Relaxed structures: P63/mmc Hf(0001) on Pbam PbZrO3(100)

11 cells of Hf(0001) on 1 of PbZrO3(100), with [5-4-10] along [001]; the film is strained by +4.0% and −3.6% in the plane and −0.5% along its normal. The learned potential PET-MAD placed the film on the substrate, for up to three pairs of terminations. DFT then relaxed up to 6 Å on each side of the interface, with the rest of the substrate held and the rest of the film rigid, and the same atoms of each slab alone.

The interface (Hf55O84Pb28Zr28), relaxed in r2SCAN+rVV10:
195
Lattice="8.193 0 0 0 11.8044 0 0 0 48" pbc="T T F"
O 0.007 1.377 7.216
O 4.104 1.502 7.271
Zr 2.041 1.475 7.809
Zr 6.163 1.473 7.809
Pb 8.182 10.057 7.893
Pb 4.089 4.586 8.083
O 2.058 3.02 8.92
O 6.141 3.011 8.929
O 6.246 11.742 9.005
O 1.964 11.758 9.021
O 2.587 5.87 9.212
O 5.597 5.867 9.212
O 1.409 8.964 9.195
O 6.775 8.955 9.196
Pb 8.192 7.52 10.295
Pb 4.096 7.162 10.359
O 4.095 3.99 10.558
Zr 1.996 4.463 10.597
Zr 6.194 4.461 10.596
O 8.192 4.584 10.554
Zr 2.071 10.354 10.569
Zr 6.12 10.352 10.57
O 4.096 9.983 10.689
Pb 8.191 1.55 10.837
Pb 4.093 1.709 10.907
O 0 10.818 10.981
O 1.896 2.721 11.826
O 6.296 2.724 11.83
O 2.292 5.879 12.081
O 5.897 5.881 12.08
O 1.703 8.872 12.098
O 6.491 8.872 12.096
O 2.407 11.7 12.143
O 5.786 11.702 12.138
O 0 1.11 13.217
Pb 4.096 10.354 13.23
Pb 0 10.284 13.273
O 4.096 1.858 13.36
Zr 2.051 7.371 13.462
Zr 6.142 7.371 13.462
Zr 2.051 1.469 13.562
Zr 6.142 1.469 13.562
O 4.096 7.76 13.663
Pb 0 4.382 13.75
Pb 4.096 4.452 13.793
O 0 7.013 13.806
O 1.786 3.086 14.8
O 6.407 3.086 14.8
O 2.232 0 14.982
O 5.961 0 14.982
O 2.439 5.902 14.982
O 5.754 5.902 14.982
O 1.786 8.718 15.163
O 6.407 8.718 15.163
O 0 4.792 16.158
Pb 0 7.422 16.213
Pb 4.096 7.352 16.17
O 4.096 4.045 16.3
Zr 2.051 10.335 16.402
Zr 6.142 10.335 16.402
Zr 2.051 4.433 16.502
Zr 6.142 4.433 16.502
O 4.096 9.947 16.603
Pb 0 1.52 16.691
Pb 4.096 1.45 16.733
O 0 10.694 16.746
O 1.786 2.816 17.74
O 6.407 2.816 17.74
O 2.439 0 17.922
O 5.754 0 17.922
O 2.232 5.902 17.922
O 5.961 5.902 17.922
O 1.786 8.989 18.104
O 6.407 8.989 18.104
O 0 1.11 19.098
Pb 4.096 10.354 19.111
O 4.096 1.858 19.241
Pb 0 10.284 19.153
Zr 2.051 7.371 19.342
Zr 6.142 7.371 19.342
Zr 2.051 1.469 19.442
Zr 6.142 1.469 19.442
O 4.096 7.76 19.544
Pb 0 4.382 19.631
Pb 4.096 4.452 19.674
O 0 7.013 19.686
O 1.786 3.086 20.68
O 6.407 3.086 20.68
O 2.232 0 20.862
O 5.961 0 20.862
O 2.439 5.902 20.862
O 5.754 5.902 20.862
O 1.786 8.718 21.044
O 6.407 8.718 21.044
O 0 4.792 22.038
Pb 0 7.422 22.094
Pb 4.096 7.352 22.051
O 4.096 4.045 22.181
Zr 2.051 10.335 22.282
Zr 6.142 10.335 22.282
Zr 2.051 4.433 22.382
Zr 6.142 4.433 22.382
O 4.096 9.947 22.484
Pb 4.11 1.341 22.587
Pb 0.014 1.45 22.657
O 8.191 10.629 22.651
O 2.386 0.125 23.687
O 5.831 0.12 23.706
O 1.655 2.947 23.776
O 6.562 2.96 23.787
O 2.204 5.893 23.804
O 5.959 5.894 23.812
O 1.834 9.101 24.043
O 6.34 9.105 24.049
O 4.075 7.738 24.884
Pb 4.086 10.036 24.936
O 0.015 0.939 24.951
Pb 8.157 10.178 24.953
O 4.116 1.883 25.112
Zr 2.098 1.448 25.323
Zr 6.143 1.466 25.326
Pb 4.084 4.628 25.274
Zr 2.027 7.349 25.284
Zr 6.112 7.343 25.314
Pb 0.029 4.276 25.356
O 8.167 7.348 25.411
O 1.454 2.9 26.604
O 6.822 2.894 26.643
O 2.619 5.884 26.615
O 5.478 5.919 26.647
O 5.965 0.042 26.808
O 2.304 11.793 26.785
O 5.808 8.809 26.895
O 2.276 8.721 26.955
Zr 1.655 10.299 27.784
Zr 6 10.339 27.989
Pb 0.042 2.371 28.221
Pb 4.001 6.356 28.213
O 7.957 10.409 28.547
O 4.73 11.136 29.64
Hf 8.144 10.408 30.606
Hf 2.883 11.536 30.713
Hf 5.823 0.818 30.764
Hf 3.601 3.03 30.812
Hf 6.581 4.072 30.782
Hf 1.404 5.141 30.769
Hf 7.293 7.307 30.79
Hf 2.179 8.343 30.823
Hf 0.675 1.934 30.93
Hf 4.396 6.191 30.992
Hf 5.137 9.449 30.96
Hf 1.056 0.069 33.228
Hf 4 1.146 33.162
Hf 6.987 2.262 33.226
Hf 1.81 3.399 33.242
Hf 7.737 5.472 33.163
Hf 2.501 6.543 33.242
Hf 0.28 8.689 33.208
Hf 3.27 9.779 33.217
Hf 6.314 10.913 33.242
Hf 4.782 4.335 33.259
Hf 5.546 7.625 33.313
Hf 5.895 0.829 35.751
Hf 0.681 1.902 35.751
Hf 3.66 2.975 35.751
Hf 6.64 4.048 35.751
Hf 1.426 5.122 35.751
Hf 4.405 6.195 35.751
Hf 7.385 7.268 35.751
Hf 2.171 8.341 35.751
Hf 5.15 9.414 35.751
Hf 8.129 10.487 35.751
Hf 2.916 11.56 35.751
Hf 1.076 0.077 38.303
Hf 4.055 1.151 38.303
Hf 7.034 2.224 38.303
Hf 1.82 3.297 38.303
Hf 4.8 4.37 38.303
Hf 7.779 5.443 38.303
Hf 2.565 6.516 38.303
Hf 5.545 7.589 38.303
Hf 0.331 8.662 38.303
Hf 3.31 9.736 38.303
Hf 6.289 10.809 38.303
Hf 5.878 0.802 40.709
Hf 0.665 1.875 40.709
Hf 3.644 2.948 40.709
Hf 6.623 4.021 40.709
Hf 1.41 5.094 40.709
Hf 4.389 6.167 40.709
Hf 7.368 7.24 40.709
Hf 2.154 8.313 40.709
Hf 5.134 9.387 40.709
Hf 8.113 10.46 40.709
Hf 2.899 11.533 40.709

The strained slab of P63/mmc Hf(0001) alone (Hf55), relaxed in r2SCAN+rVV10:
55
Lattice="8.193 0 0 0 11.8044 0 0 0 23.04" pbc="T T F"
Hf 7.123 0.253 6.617
Hf 1.909 1.325 6.616
Hf 4.888 2.4 6.616
Hf 7.868 3.473 6.617
Hf 2.654 4.546 6.616
Hf 5.633 5.619 6.617
Hf 0.419 6.692 6.616
Hf 3.399 7.764 6.616
Hf 6.378 8.838 6.616
Hf 1.165 9.913 6.617
Hf 4.144 10.985 6.617
Hf 5.286 0.587 8.979
Hf 0.072 1.66 8.978
Hf 3.05 2.733 8.978
Hf 6.03 3.806 8.978
Hf 0.817 4.88 8.979
Hf 3.796 5.952 8.979
Hf 6.775 7.026 8.978
Hf 1.561 8.099 8.978
Hf 4.54 9.171 8.978
Hf 7.519 10.244 8.978
Hf 2.306 11.318 8.979
Hf 7.152 0.247 11.521
Hf 1.938 1.32 11.521
Hf 4.918 2.393 11.521
Hf 7.897 3.466 11.521
Hf 2.683 4.54 11.521
Hf 5.662 5.613 11.521
Hf 0.449 6.686 11.521
Hf 3.428 7.759 11.521
Hf 6.407 8.832 11.521
Hf 1.194 9.905 11.521
Hf 4.173 10.978 11.521
Hf 5.312 0.569 14.073
Hf 0.098 1.642 14.073
Hf 3.078 2.715 14.073
Hf 6.057 3.788 14.073
Hf 0.843 4.861 14.073
Hf 3.822 5.934 14.073
Hf 6.802 7.007 14.073
Hf 1.588 8.08 14.073
Hf 4.567 9.154 14.073
Hf 7.546 10.227 14.073
Hf 2.333 11.3 14.073
Hf 7.136 0.22 16.479
Hf 1.922 1.293 16.479
Hf 4.901 2.366 16.479
Hf 7.88 3.439 16.479
Hf 2.667 4.512 16.479
Hf 5.646 5.585 16.479
Hf 0.432 6.658 16.479
Hf 3.412 7.732 16.479
Hf 6.391 8.805 16.479
Hf 1.177 9.878 16.479
Hf 4.156 10.951 16.479

The interface (Hf55O84Pb28Zr28), relaxed in r2SCAN+rVV10:
195
Lattice="8.193 0 0 0 11.8044 0 0 0 48" pbc="T T F"
O 0.012 1.425 7.233
O 4.096 1.377 7.296
Zr 2.069 1.296 7.848
Zr 6.126 1.264 7.836
Pb 8.155 4.048 7.991
Pb 4.178 4.566 8.051
Pb 8.129 7.485 8.697
O 6.296 2.93 8.814
O 1.898 2.95 8.86
O 2.515 5.718 9.034
O 5.843 5.673 9.013
O 2.061 11.709 9.124
O 6.102 11.785 9.211
O 6.601 8.797 9.317
O 1.728 8.575 9.542
O 0.02 4.567 10.21
Pb 3.655 7.378 10.183
O 4.118 3.993 10.431
Zr 6.157 10.19 10.597
Zr 1.995 10.26 10.617
Zr 2.071 4.438 10.656
Zr 6.132 4.52 10.684
O 4.073 9.98 10.771
Pb 8.167 1.464 10.932
Pb 4.146 1.39 10.973
O 8.188 10.736 11.043
O 6.383 2.796 11.877
O 1.809 2.853 11.929
O 2.296 5.982 11.97
O 2.432 0.032 12.086
O 5.747 0.02 12.103
O 5.976 5.851 12.143
O 6.354 9.026 12.345
O 1.865 9.049 12.379
O 0 1.11 13.27
Pb 0 10.284 13.325
Pb 4.096 10.354 13.283
O 4.096 1.858 13.412
Zr 2.051 7.371 13.514
Zr 6.142 7.371 13.514
Zr 2.051 1.469 13.614
Zr 6.142 1.469 13.614
O 4.096 7.76 13.716
Pb 0 4.382 13.803
Pb 4.096 4.452 13.845
O 0 7.013 13.858
O 1.786 3.086 14.852
O 6.407 3.086 14.852
O 2.232 0 15.034
O 5.961 0 15.034
O 2.439 5.902 15.034
O 5.754 5.902 15.034
O 1.786 8.718 15.216
O 6.407 8.718 15.216
O 0 4.792 16.21
Pb 4.096 7.352 16.223
Pb 0 7.422 16.265
O 4.096 4.045 16.353
Zr 2.051 10.335 16.454
Zr 6.142 10.335 16.454
Zr 2.051 4.433 16.554
Zr 6.142 4.433 16.554
Pb 0 1.52 16.743
O 4.096 9.947 16.656
Pb 4.096 1.45 16.786
O 0 10.694 16.799
O 1.786 2.816 17.793
O 6.407 2.816 17.793
O 2.439 0 17.974
O 5.754 0 17.974
O 2.232 5.902 17.974
O 5.961 5.902 17.974
O 1.786 8.989 18.156
O 6.407 8.989 18.156
O 0 1.11 19.15
Pb 0 10.284 19.206
Pb 4.096 10.354 19.163
O 4.096 1.858 19.293
Zr 2.051 7.371 19.395
Zr 6.142 7.371 19.395
Zr 2.051 1.469 19.494
Zr 6.142 1.469 19.494
O 4.096 7.76 19.596
Pb 0 4.382 19.683
Pb 4.096 4.452 19.726
O 0 7.013 19.739
O 1.786 3.086 20.733
O 6.407 3.086 20.733
O 2.232 0 20.915
O 5.961 0 20.915
O 2.439 5.902 20.915
O 5.754 5.902 20.915
O 1.786 8.718 21.096
O 6.407 8.718 21.096
O 0 4.792 22.09
Pb 0 7.422 22.146
Pb 4.096 7.352 22.103
O 4.096 4.045 22.233
Zr 2.051 10.335 22.335
Zr 6.142 10.335 22.335
Zr 2.051 4.433 22.435
Zr 6.142 4.433 22.435
Pb 8.186 1.504 22.534
O 4.096 9.947 22.536
O 0.002 10.747 22.621
Pb 4.144 1.555 22.712
O 1.96 2.72 23.571
O 6.277 2.72 23.563
O 5.906 5.926 23.798
O 1.681 8.904 23.947
O 5.802 11.706 23.935
O 2.288 5.765 24.01
O 6.455 8.951 23.99
O 2.443 11.671 23.954
O 0.021 1.122 24.823
Pb 4.127 10.414 24.916
Pb 8.156 10.34 25.002
O 4.117 1.735 25.246
Zr 6.024 7.34 25.184
O 4.061 7.846 25.188
Zr 2.005 1.516 25.324
Zr 2.023 7.402 25.289
Zr 6.232 1.649 25.372
Pb 3.593 4.443 25.699
O 8.143 7.095 25.694
O 1.794 3.152 26.515
O 6.794 3.062 26.59
O 1.803 0.133 26.859
O 6.417 0.133 26.867
O 2.571 6.109 26.892
O 1.868 8.917 26.881
O 5.722 6.241 27.002
O 6.43 8.867 26.96
Pb 7.73 7.013 27.84
Zr 5.795 10.456 27.831
Pb 0.166 3.318 27.991
Zr 2 10.44 28.011
Pb 4.036 6.87 28.259
O 3.923 10.865 28.612
O 0.945 11.548 29.688
Hf 7.243 0.158 30.609
Hf 4.234 10.895 30.645
Hf 1.977 1.262 30.71
Hf 5.048 2.452 30.733
Hf 2.811 4.623 30.737
Hf 0.548 6.689 30.701
Hf 5.752 5.566 30.779
Hf 6.513 8.876 30.84
Hf 8.013 3.441 30.885
Hf 3.452 7.781 30.891
Hf 1.249 9.874 31.039
Hf 5.421 0.616 33.11
Hf 3.139 2.733 33.119
Hf 0.181 1.551 33.153
Hf 6.126 3.799 33.212
Hf 0.958 4.893 33.185
Hf 3.938 5.933 33.223
Hf 6.899 6.992 33.16
Hf 4.621 9.157 33.234
Hf 7.576 10.297 33.235
Hf 2.488 11.394 33.237
Hf 1.625 8 33.282
Hf 7.265 0.229 35.717
Hf 2.051 1.302 35.717
Hf 5.031 2.375 35.717
Hf 8.01 3.449 35.717
Hf 2.796 4.522 35.717
Hf 5.776 5.595 35.717
Hf 0.562 6.668 35.717
Hf 3.541 7.741 35.717
Hf 6.52 8.814 35.717
Hf 1.307 9.887 35.717
Hf 4.286 10.96 35.717
Hf 5.425 0.551 38.269
Hf 0.211 1.624 38.269
Hf 3.191 2.697 38.269
Hf 6.17 3.77 38.269
Hf 0.956 4.843 38.269
Hf 3.936 5.916 38.269
Hf 6.915 6.989 38.269
Hf 1.701 8.062 38.269
Hf 4.68 9.136 38.269
Hf 7.66 10.209 38.269
Hf 2.446 11.282 38.269
Hf 7.249 0.202 40.675
Hf 2.035 1.275 40.675
Hf 5.014 2.348 40.675
Hf 7.994 3.421 40.675
Hf 2.78 4.494 40.675
Hf 5.759 5.567 40.675
Hf 0.545 6.641 40.675
Hf 3.525 7.714 40.675
Hf 6.504 8.787 40.675
Hf 1.29 9.86 40.675
Hf 4.269 10.933 40.675
